Relaxed crystal structures

Mg2Sn3O8 (P63mc), relaxed in HSE06:
{"group": "P6_3mc", "cell": {"a": 6.229, "c": 9.364}, "sites": [["Mg", "2b", "1/3", "2/3", 0], ["Mg", "2b", "1/3", "2/3", 0.3742], ["Sn", "6c", 0.1645, 0.8355, 0.6608], ["O", "2a", 0, 0, 0.0482], ["O", "2b", "1/3", "2/3", 0.7801], ["O", "6c", 0.1687, 0.8313, 0.2623], ["O", "6c", 0.4816, 0.5184, 0.5349]]}

MgTi2O5 (Cmcm), relaxed in HSE06:
{"group": "Cmcm", "cell": {"a": 3.716, "b": 9.702, "c": 10.004}, "sites": [["Mg", "4c", 0, 0.1952, 0.25], ["Ti", "8f", 0, 0.1328, 0.567], ["O", "4c", 0, 0.7844, 0.25], ["O", "8f", 0, 0.046, 0.1122], ["O", "8f", 0, 0.3133, 0.0619]]}

Ca6SnO8 (Fm-3m), relaxed in HSE06:
{"group": "Fm-3m", "cell": {"a": 9.525}, "sites": [["Sn", "4a", 0, 0, 0], ["Ca", "24d", 0, 0.25, 0.25], ["O", "8c", 0.25, 0.25, 0.25], ["O", "24e", 0.22, 0, 0]]}

MgSb2O4 (P42/mbc), relaxed in HSE06:
{"group": "P4_2/mbc", "cell": {"a": 8.527, "c": 5.964}, "sites": [["Mg", "4d", 0, 0.5, 0.25], ["Sb", "8h", 0.1658, 0.1762, 0], ["O", "8g", 0.1785, 0.6785, 0.25], ["O", "8h", 0.1328, 0.3995, 0]]}
